Relaxed structures: I4/mmm Ba2ZnN2(001) on Fm-3m CaSe(100)

1 cell of Ba2ZnN2(001) on 1 of CaSe(100), with [100] along [011]; the film is strained by +1.0% and +1.0% in the plane and −0.4% along its normal. The learned potential PET-MAD placed the film on the substrate, for up to three pairs of terminations. DFT then relaxed up to 6 Å on each side of the interface, with the rest of the substrate held and the rest of the film rigid, and the same atoms of each slab alone.

The interface (8 Ba, 7 Ca, 8 N, 7 Se and 4 Zn atoms), relaxed in r2SCAN+rVV10:
34
Lattice="4.1864 0 0 0 4.1864 0 0 0 57.6" pbc="T T F"
Se 2.094 2.092 6.924
Ca 0.001 4.185 7.036
Ca 2.094 2.093 9.889
Se 4.185 4.186 9.931
Ca 0 0 12.869
Se 2.093 2.093 12.869
Se 0 0 15.829
Ca 2.093 2.093 15.829
Ca 0 0 18.789
Se 2.093 2.093 18.789
Ca 2.09 2.095 21.7
Se 4.183 0.002 21.78
Se 2.085 2.097 24.584
Ca 4.177 0.004 24.904
N 4.178 0.003 27.488
Ba 2.074 2.101 27.561
Zn 4.16 0.011 29.309
N 4.141 0.02 31.131
Ba 2.053 2.108 31.347
Ba 4.144 0.016 33.759
N 2.05 2.109 33.933
Zn 2.051 2.109 35.759
N 2.05 2.109 37.584
Ba 4.144 0.016 37.758
Ba 2.051 2.109 40.194
N 4.144 0.016 40.368
Zn 4.144 0.016 42.193
N 4.144 0.016 44.019
Ba 2.051 2.109 44.193
Ba 4.141 0.015 46.609
N 2.047 2.115 46.744
Zn 2.054 2.11 48.562
N 2.061 2.108 50.367
Ba 4.155 0.015 50.733

The strained slab of I4/mmm Ba2ZnN2(001) alone (8 Ba, 8 N and 4 Zn atoms), relaxed in r2SCAN+rVV10:
20
Lattice="4.1864 0 0 0 4.1864 0 0 0 38.4" pbc="T T F"
Ba 1.873 2.152 7.514
N 3.512 0.07 7.829
Zn 3.975 0.04 9.583
N 0.056 0.019 11.379
Ba 2.008 2.117 11.547
Ba 4.124 0.02 13.973
N 2.031 2.113 14.147
Zn 2.031 2.113 15.972
N 2.031 2.114 17.798
Ba 4.124 0.02 17.972
Ba 2.031 2.113 20.408
N 4.124 0.02 20.582
Zn 4.124 0.02 22.407
N 4.124 0.02 24.233
Ba 2.031 2.113 24.407
Ba 4.122 0.019 26.823
N 2.027 2.119 26.958
Zn 2.034 2.114 28.775
N 2.042 2.112 30.581
Ba 4.135 0.019 30.947
